Relaxed surfaces of YTaIrRhSb2 (I212121)

Miller indices refer to the conventional cell with roughly a = 6.3 Å, b = 6.3 Å, c = 12.7 Å. A slab's termination, or an adsorbate's site, needn't be the most stable one. Unless it was free, the lattice is the bulk crystal's, which may come from another functional.

A (001) slab (4 Ir, 4 Rh, 8 Sb, 4 Ta and 4 Y atoms), relaxed in r2SCAN:
24
Lattice="6.3283 0 0 0 6.3431 0 0 0 28.0081" pbc="T T F"
Rh 5.024 5.957 8.028
Sb 0.045 1.654 9.059
Y 3.149 1.565 9.159
Sb 3.02 4.682 9.184
Ta 0.054 4.691 9.412
Ir 1.35 0.053 10.882
Ir 4.915 3.114 10.87
Sb 3.132 1.591 12.378
Ta 6.296 1.59 12.412
Y 3.136 4.76 12.381
Sb 6.299 4.754 12.516
Rh 4.712 0.18 14.004
Rh 1.548 2.992 14.004
Sb 3.135 4.76 15.492
Ta 3.132 1.582 15.596
Sb 6.296 1.58 15.631
Y 6.3 4.755 15.627
Ir 1.751 0.057 17.138
Ir 4.514 3.119 17.126
Ta 3.218 4.823 18.596
Y 6.313 1.607 18.849
Sb 6.185 4.832 18.824
Sb 3.209 1.518 18.949
Rh 1.86 3.558 19.98

A (001) slab (4 Ir, 4 Rh, 8 Sb, 4 Ta and 4 Y atoms), relaxed in r2SCAN with the first 12 atoms held:
24
Lattice="6.3283 0 0 0 6.3431 0 0 0 26.4846" pbc="T T F"
Ir 1.366 0 10.827
Ir 4.962 3.172 10.827
Ta 0 1.586 12.406
Sb 3.164 1.586 12.392
Y 3.164 4.757 12.413
Sb 0 4.757 12.481
Rh 4.746 0.193 14.004
Rh 1.582 2.978 14.004
Sb 3.164 4.757 15.528
Sb 0 1.586 15.616
Ta 3.164 1.586 15.603
Y 0 4.757 15.595
Rh 1.373 3.442 7.875
Rh 4.955 6.072 7.875
Sb 0 1.586 9.083
Y 3.164 1.586 9.148
Sb 3.164 4.757 9.21
Ta 0 4.757 9.339
Ir 1.809 0.034 17.145
Ir 4.519 3.137 17.145
Ta 3.164 4.757 18.556
Y 0 1.586 18.845
Sb 0 4.757 18.852
Sb 3.164 1.586 18.971

A (012) slab (10 Ir, 10 Rh, 20 Sb, 10 Ta and 10 Y atoms), relaxed in r2SCAN:
60
Lattice="6.3283 0 0 0 17.9566 0 0 0 24.5517" pbc="T T F"
Sb 3.35 0.122 7.583
Sb 3.316 4.448 7.6
Sb 3.126 8.825 7.677
Y 6.303 8.867 7.686
Sb 3.181 13.466 7.68
Y 6.326 13.525 7.711
Ir 1.401 2.298 7.938
Rh 1.406 16.08 7.854
Ta 6.301 0.128 8.008
Ta 6.318 4.438 8.002
Rh 1.6 6.49 8.045
Ir 1.755 11.172 8.024
Y 3.098 15.75 9.923
Y 3.145 2.246 10.021
Rh 4.798 4.61 9.96
Ta 3.166 6.724 10.022
Ir 4.582 8.946 9.984
Ta 3.159 11.212 10.002
Sb 6.274 11.183 9.952
Sb 6.252 15.658 10.013
Ir 4.979 0.035 10.131
Sb 6.319 6.77 10.058
Rh 4.781 13.35 10.122
Sb 6.312 2.313 10.172
Rh 1.558 11.368 12.11
Y 0.018 8.979 12.225
Ta 0.009 13.479 12.208
Sb 3.154 13.518 12.248
Ta 0.009 0.012 12.343
Sb 3.173 4.449 12.273
Y 0.018 4.512 12.327
Ir 1.8 6.745 12.276
Sb 3.173 9.041 12.279
Ir 1.365 15.724 12.276
Sb 3.154 17.93 12.304
Rh 1.558 2.122 12.441
Rh 4.781 0.141 14.43
Sb 6.312 11.178 14.38
Ir 4.979 13.456 14.421
Ta 3.159 2.278 14.55
Sb 6.319 6.721 14.493
Ta 3.166 6.766 14.53
Y 3.145 11.245 14.531
Sb 6.252 15.79 14.538
Sb 6.274 2.308 14.6
Ir 4.582 4.545 14.568
Rh 4.798 8.881 14.591
Y 3.098 15.698 14.628
Ir 1.755 2.318 16.528
Rh 1.6 7.001 16.507
Ta 6.318 9.052 16.55
Ta 6.301 13.362 16.544
Ir 1.401 11.193 16.614
Rh 1.406 15.367 16.698
Y 6.326 17.922 16.84
Sb 3.181 0.024 16.872
Y 6.303 4.623 16.866
Sb 3.126 4.665 16.875
Sb 3.316 9.043 16.952
Sb 3.35 13.369 16.968

A (100) slab (8 Ir, 8 Rh, 16 Sb, 8 Ta and 8 Y atoms), relaxed in r2SCAN:
48
Lattice="6.3431 0 0 0 12.7081 0 0 0 27.9565" pbc="T T F"
Rh 2.787 0.288 7.951
Ir 0.001 3.269 8.15
Sb 1.754 4.897 9.135
Y 1.521 7.975 9.139
Y 4.768 11.01 9.148
Sb 4.731 1.514 9.163
Sb 4.677 7.834 9.186
Sb 1.545 11.055 9.189
Ta 1.546 1.661 9.412
Ta 4.783 4.732 9.412
Ir 3.222 3.184 10.71
Rh 0.136 12.655 10.84
Rh 6.205 6.365 10.872
Ir 3.152 9.511 10.988
Sb 1.569 1.587 12.444
Y 4.765 1.566 12.405
Y 1.594 4.75 12.408
Sb 1.598 7.864 12.368
Ta 4.751 7.941 12.369
Ta 1.583 11.086 12.359
Sb 4.735 11.154 12.357
Sb 4.789 4.741 12.464
Ir 6.339 9.515 13.721
Rh 3.357 6.336 13.981
Rh 2.986 12.69 13.976
Ir 0.004 3.161 14.236
Sb 4.774 7.941 15.513
Sb 1.554 11.095 15.493
Y 4.749 11.104 15.549
Sb 4.746 1.51 15.589
Ta 1.592 1.587 15.588
Ta 4.76 4.732 15.598
Sb 1.608 4.8 15.599
Y 1.578 7.92 15.551
Ir 3.191 3.157 16.968
Rh 0.138 0.011 17.084
Rh 6.207 6.3 17.116
Ir 3.121 9.538 17.247
Ta 4.797 8.015 18.544
Ta 1.56 11.086 18.545
Sb 1.666 1.479 18.771
Y 4.822 1.621 18.817
Y 1.576 4.656 18.809
Sb 4.798 4.701 18.767
Sb 1.612 7.868 18.794
Sb 4.59 11.251 18.822
Ir -0.001 9.623 19.807
Rh 3.556 6.642 20.005

A (101) slab (8 Ir, 8 Rh, 16 Sb, 8 Ta and 8 Y atoms), relaxed in r2SCAN:
48
Lattice="6.3431 0 0 0 14.1966 0 0 0 26.6295" pbc="T T F"
Rh 0.297 2.076 8.012
Y 4.743 4.298 8.339
Sb 1.567 4.399 8.343
Y 1.58 11.309 8.357
Sb 4.709 11.289 8.371
Ir 3.156 13.523 9.336
Ir 6.31 6.481 9.364
Sb 1.617 8.525 9.632
Sb 4.722 1.42 9.691
Ta 1.602 1.408 9.878
Ta 4.759 8.549 9.868
Rh 3.032 3.571 10.489
Rh 6.213 10.628 10.522
Sb 4.728 5.598 11.227
Ta 1.58 5.678 11.177
Sb 1.561 12.687 11.223
Ta 4.755 12.755 11.163
Ir 6.32 0.568 11.726
Ir 3.189 7.703 11.714
Sb 1.578 2.815 12.621
Y 4.752 2.791 12.597
Y 1.593 9.884 12.597
Sb 4.759 9.913 12.636
Rh 0.164 4.94 13.323
Rh 3.335 12.032 13.307
Sb 1.587 7.058 13.993
Y 4.765 7.087 14.033
Y 1.581 14.18 14.033
Sb 4.75 14.157 14.008
Ir 3.148 2.206 14.904
Ir 0.018 9.269 14.915
Sb 4.733 4.285 15.407
Sb 1.557 11.373 15.403
Ta 1.584 4.216 15.467
Ta 4.751 11.293 15.453
Rh 3.041 6.343 16.107
Rh 6.204 13.4 16.141
Ta 4.773 1.366 16.751
Ta 1.588 8.422 16.762
Sb 1.55 1.354 16.938
Sb 4.789 8.446 16.998
Ir 6.328 3.448 17.294
Ir 3.139 10.49 17.266
Sb 1.537 5.682 18.259
Y 4.752 5.662 18.273
Sb 4.738 12.572 18.286
Y 1.571 12.673 18.29
Rh 3.469 0.698 18.617

A (102) slab (10 Ir, 10 Rh, 20 Sb, 10 Ta and 10 Y atoms), relaxed in r2SCAN:
60
Lattice="6.3431 0 0 0 17.9356 0 0 0 24.5741" pbc="T T F"
Sb 4.952 3.26 7.572
Sb 4.906 16.84 7.599
Y 1.609 7.741 7.736
Sb 4.806 7.835 7.717
Y 1.546 12.454 7.68
Sb 4.676 12.482 7.771
Rh 2.988 1.075 7.921
Ir 3.005 5.216 7.911
Ta 1.544 3.245 8.031
Rh 3.363 10.124 8.029
Ta 1.573 16.828 8.002
Ir 3.164 14.822 8.083
Sb 1.544 10.15 9.918
Y 4.723 1.124 9.996
Y 4.706 5.563 9.968
Ta 4.754 10.064 10.016
Rh 6.201 12.356 10.001
Ta 4.76 14.596 10.043
Ir 0.034 16.674 9.96
Sb 1.567 1.061 10.146
Rh 0.219 3.323 10.133
Sb 1.509 5.628 10.079
Sb 1.564 14.503 10.111
Ir 0.046 7.969 10.157
Ir 3.152 9.917 12.108
Ta 1.597 7.843 12.224
Y 1.603 12.311 12.237
Sb 4.755 3.391 12.282
Rh 2.978 5.582 12.287
Sb 4.755 7.773 12.292
Sb 4.764 12.274 12.268
Rh 3.364 14.55 12.287
Y 1.603 16.789 12.337
Sb 4.764 16.826 12.306
Ta 1.597 3.321 12.351
Ir 3.152 1.247 12.466
Ir 0.046 3.195 14.417
Rh 0.219 7.841 14.441
Sb 1.567 10.103 14.428
Sb 1.509 5.536 14.496
Ta 4.76 14.503 14.531
Sb 1.564 14.597 14.463
Ta 4.754 1.1 14.558
Y 4.706 5.601 14.606
Y 4.723 10.04 14.578
Ir 0.034 12.426 14.614
Rh 6.201 16.743 14.573
Sb 1.544 1.014 14.656
Rh 3.363 1.04 16.545
Ta 1.544 7.919 16.543
Ir 3.164 14.277 16.491
Ta 1.573 12.271 16.572
Ir 3.005 5.948 16.663
Rh 2.988 10.089 16.653
Y 1.609 3.423 16.839
Sb 4.676 16.617 16.803
Sb 4.806 3.329 16.857
Y 1.546 16.646 16.895
Sb 4.952 7.904 17.002
Sb 4.906 12.259 16.976

A (011) slab (4 Ir, 4 Rh, 8 Sb, 4 Ta and 4 Y atoms), relaxed in r2SCAN with the first 9 atoms held:
24
Lattice="6.3283 0 0 -3.1641 7.1016 0 0 0 25.7697" pbc="T T F"
Ir 1.366 0.01 11.198
Sb 0 5.003 11.918
Ta 3.164 4.991 11.912
Rh 4.746 2.939 12.444
Y 3.164 0.721 13.325
Sb 0 0.781 13.356
Ir 1.798 5.695 14.036
Sb 3.164 3.507 14.716
Y 0 3.568 14.746
Sb 0.226 3.451 7.588
Y 3.36 3.693 7.719
Ir 4.908 1.531 8.629
Y -0.077 6.3 8.957
Sb 3.108 6.369 9.041
Rh 1.624 4.205 9.992
Sb 3.105 2.082 10.489
Ta -0.014 2.163 10.505
Rh 1.651 1.338 15.561
Ta 3.17 6.434 16.096
Sb 0.012 6.307 16.312
Ir -1.772 4.273 16.783
Ta 3.275 2.081 17.317
Sb 0.304 2.329 17.776
Rh 4.914 0.335 17.949

A (110) slab (6 Ir, 6 Rh, 12 Sb, 6 Ta and 6 Y atoms), relaxed in r2SCAN with the first 12 atoms held:
36
Lattice="7.7746 0 0 -2.6115 7.3229 0 0 0 26.7895" pbc="T T F"
Ir -0.559 4.721 12.13
Ta 1.965 0.014 12.283
Sb -0.659 1.864 12.283
Y 4.541 3.679 12.283
Sb 1.995 5.474 12.283
Ir 4.458 0.81 12.436
Rh 0.583 0.827 14.387
Ta 5.84 0.029 14.523
Sb 3.198 1.892 14.523
Y 0.653 3.686 14.523
Sb -1.922 5.502 14.523
Rh 3.322 4.712 14.66
Sb -0.533 1.793 7.541
Sb 2.046 5.316 7.639
Y 2.025 0.002 7.718
Ir 4.593 1.183 7.929
Ta 4.563 3.637 8.032
Ir -0.682 4.425 8.071
Y 5.818 0.029 9.983
Ta 0.635 3.686 10.028
Rh 3.201 4.464 9.967
Sb -1.974 5.603 10.038
Sb 3.185 1.814 10.098
Rh 0.729 1.008 10.159
Ir 4.64 1.031 16.625
Sb 7.125 1.806 16.71
Y 1.935 0.042 16.831
Ta 4.54 3.685 16.788
Sb 1.95 5.595 16.765
Ir -0.688 4.467 16.861
Rh 3.225 4.481 18.745
Ta 0.68 3.66 18.778
Rh 0.702 1.204 18.892
Y 5.903 0.05 19.065
Sb 3.365 1.837 19.158
Sb -1.829 5.357 19.183

A (010) slab (8 Ir, 8 Rh, 16 Sb, 8 Ta and 8 Y atoms), relaxed in r2SCAN:
48
Lattice="6.3283 0 0 0 12.7081 0 0 0 27.9863" pbc="T T F"
Ir 4.443 9.297 8.02
Rh 1.557 6.185 8.102
Y 3.124 1.608 9.135
Sb 6.271 1.689 9.165
Sb 3.328 4.665 9.187
Sb 0.015 7.937 9.172
Sb 3.085 11.229 9.153
Y 6.312 11.203 9.157
Ta 0.036 4.764 9.419
Ta 3.143 7.882 9.414
Rh 4.806 6.343 10.746
Ir 1.743 9.584 10.846
Ir 1.427 3.171 10.899
Rh 4.723 0.026 10.96
Sb 3.182 1.626 12.378
Ta 6.319 1.611 12.385
Y 3.182 4.779 12.44
Sb 3.147 7.902 12.446
Y 0.005 7.968 12.415
Ta 3.162 11.14 12.359
Sb 6.303 11.132 12.355
Sb 0.034 4.833 12.486
Rh 1.575 0.019 13.755
Ir 4.962 3.197 14.008
Ir 4.531 9.551 13.978
Rh 1.589 6.373 14.231
Sb 0.017 1.548 15.541
Y 6.311 11.133 15.546
Sb 3.13 11.187 15.501
Y 3.16 1.614 15.571
Ta 0.002 4.786 15.627
Sb 3.189 4.778 15.631
Ta 3.174 7.965 15.601
Sb 6.311 7.98 15.608
Rh 4.77 6.38 17.026
Ir 1.421 3.23 17.14
Ir 1.737 9.525 17.087
Rh 4.686 12.697 17.241
Ta 0.021 1.528 18.573
Ta 3.128 11.118 18.567
Sb 3.149 1.583 18.814
Y 3.18 4.849 18.829
Sb 0.079 4.875 18.834
Sb 3.221 8.043 18.822
Sb 6.164 11.019 18.8
Y 0.04 7.962 18.851
Rh 1.607 12.539 19.884
Ir 5.049 2.943 19.967

A (103) slab (12 Ir, 12 Rh, 24 Sb, 12 Ta and 12 Y atoms), relaxed in r2SCAN:
72
Lattice="6.3431 0 0 0 22.8455 0 0 0 25.8605" pbc="T T F"
Rh 2.995 0.856 7.706
Sb 4.961 21.817 7.79
Sb 1.876 10.429 7.919
Ta 1.605 21.92 8.307
Ta 4.757 10.6 8.48
Ir 3.204 19.94 8.728
Y 1.587 17.598 8.85
Sb 4.769 17.613 8.799
Sb 1.55 6.33 8.935
Y 4.723 6.313 8.897
Ir 6.331 8.685 8.851
Rh 3.369 15.421 9.631
Y 4.717 1.712 9.73
Sb 1.54 1.822 9.744
Rh 0.208 4.108 9.656
Y 1.508 13.065 9.711
Sb 4.734 13.145 9.824
Ir 6.318 22.212 10.189
Ir 3.144 10.775 10.342
Ta 4.748 20.173 10.682
Ta 1.572 8.781 10.836
Sb 1.543 20.099 10.771
Sb 4.735 8.71 10.937
Rh 6.183 17.975 11.124
Rh 3.034 6.603 11.223
Sb 4.724 4.443 11.539
Sb 1.543 15.804 11.501
Ta 4.707 15.785 11.628
Ta 1.563 4.397 11.663
Ir 3.158 2.367 12.102
Ir 6.316 13.768 12.142
Y 1.585 0.021 12.398
Sb 4.741 0.011 12.418
Sb 1.553 11.45 12.523
Y 4.745 11.446 12.552
Rh 3.335 20.619 12.857
Rh 0.163 9.21 13.004
Y 1.573 18.383 13.309
Sb 4.725 18.379 13.338
Sb 1.57 6.972 13.442
Y 4.757 6.962 13.463
Ir 3.145 16.061 13.719
Ir 6.33 4.617 13.758
Ta 4.735 2.586 14.198
Ta 1.536 14.044 14.232
Sb 1.553 2.54 14.322
Sb 4.714 14.025 14.36
Rh 6.206 0.38 14.638
Rh 3.012 11.854 14.736
Sb 1.563 21.119 14.923
Ta 4.744 21.048 15.025
Sb 4.715 9.729 15.089
Ta 1.577 9.655 15.178
Ir 6.316 19.054 15.519
Ir 3.146 7.616 15.672
Sb 1.563 16.684 16.037
Sb 4.711 5.161 16.116
Y 1.546 5.271 16.131
Y 4.68 16.764 16.149
Rh 3.379 2.875 16.204
Rh 0.197 14.408 16.23
Sb 4.722 0.653 16.926
Y 1.551 0.67 16.963
Y 4.758 12.23 17.011
Ir 3.159 21.144 17.009
Ir 0.032 9.888 17.132
Sb 1.598 12.216 17.061
Ta 1.586 19.228 17.38
Ta 4.776 7.908 17.554
Sb 5.047 19.4 17.942
Sb 1.79 8.012 18.071
Rh 6.166 6.127 18.154

A (112) slab (6 Ir, 6 Rh, 12 Sb, 6 Ta and 6 Y atoms), relaxed in r2SCAN with the first 12 atoms held:
36
Lattice="7.7746 0 0 -0.0121 8.96 0 0 0 24.4968" pbc="T T F"
Y 5.846 1.131 11.319
Ta 1.946 3.371 11.311
Ta 5.847 5.611 11.323
Y 1.946 7.851 11.316
Ir 7.228 3.525 12.107
Rh 3.328 5.476 12.121
Rh 3.177 1.269 12.344
Ir 7.046 7.699 12.358
Sb 0.647 1.134 13.134
Sb 4.491 7.854 13.11
Sb 4.57 3.374 13.162
Sb 0.713 5.614 13.185
Y 4.474 3.341 7.514
Y 0.626 5.632 7.524
Ta 0.664 1.097 7.942
Ta 4.528 7.856 7.936
Ir 2.038 7.963 8.439
Rh 5.906 1.004 8.476
Ir 1.843 3.226 8.715
Rh 5.725 5.734 8.734
Sb 7.034 3.41 9.396
Sb 3.177 5.554 9.44
Sb 3.315 1.161 9.509
Sb 7.163 7.815 9.489
Ta 3.257 1.138 14.975
Y 7.154 3.415 14.999
Y 3.236 5.576 14.991
Ta 7.121 7.841 14.975
Rh 0.727 1.003 15.784
Ir 4.622 7.986 15.775
Ir 4.439 3.19 15.898
Rh 0.537 5.809 15.908
Sb 5.924 1.117 16.622
Sb 2.025 7.89 16.593
Sb 1.928 3.291 16.693
Sb 5.783 5.667 16.682

A (013) slab (6 Ir, 6 Rh, 12 Sb, 6 Ta and 6 Y atoms), relaxed in r2SCAN with the first 15 atoms held:
36
Lattice="6.3283 0 0 -3.1641 11.4413 0 0 0 25.5892" pbc="T T F"
Rh 4.746 5.114 10.894
Sb 0 7.44 11.173
Y 3.164 7.477 11.229
Ir -1.366 9.677 11.667
Y 0 0.435 12.106
Sb 3.164 0.473 12.162
Rh 1.582 2.798 12.441
Ta 0 4.844 12.996
Sb 3.164 4.852 13.008
Ir 1.366 7.039 13.429
Sb 3.164 9.227 13.849
Ta 0 9.235 13.861
Rh 1.582 11.281 14.416
Sb 0 2.165 14.695
Y 3.164 2.202 14.751
Sb 3.31 1.182 7.582
Y 0.194 1.102 7.758
Ir 1.793 3.393 8.402
Y 0 5.726 8.537
Sb 3.179 5.751 8.527
Rh 1.439 8.162 9.137
Sb 3.261 10.086 9.419
Ta 0.01 10.227 9.533
Ir 4.617 0.864 9.946
Sb -0.028 3.057 10.31
Ta 3.171 3.057 10.356
Ir 4.982 4.42 15.127
Y 3.13 6.572 15.725
Sb -0.04 6.754 15.783
Rh -1.537 9.079 15.87
Ta 3.162 11.073 16.335
Ir 1.446 1.683 16.823
Sb 0.16 10.981 16.768
Ta 0.001 3.863 17.159
Sb 3.408 3.771 17.608
Rh 1.425 5.586 17.746
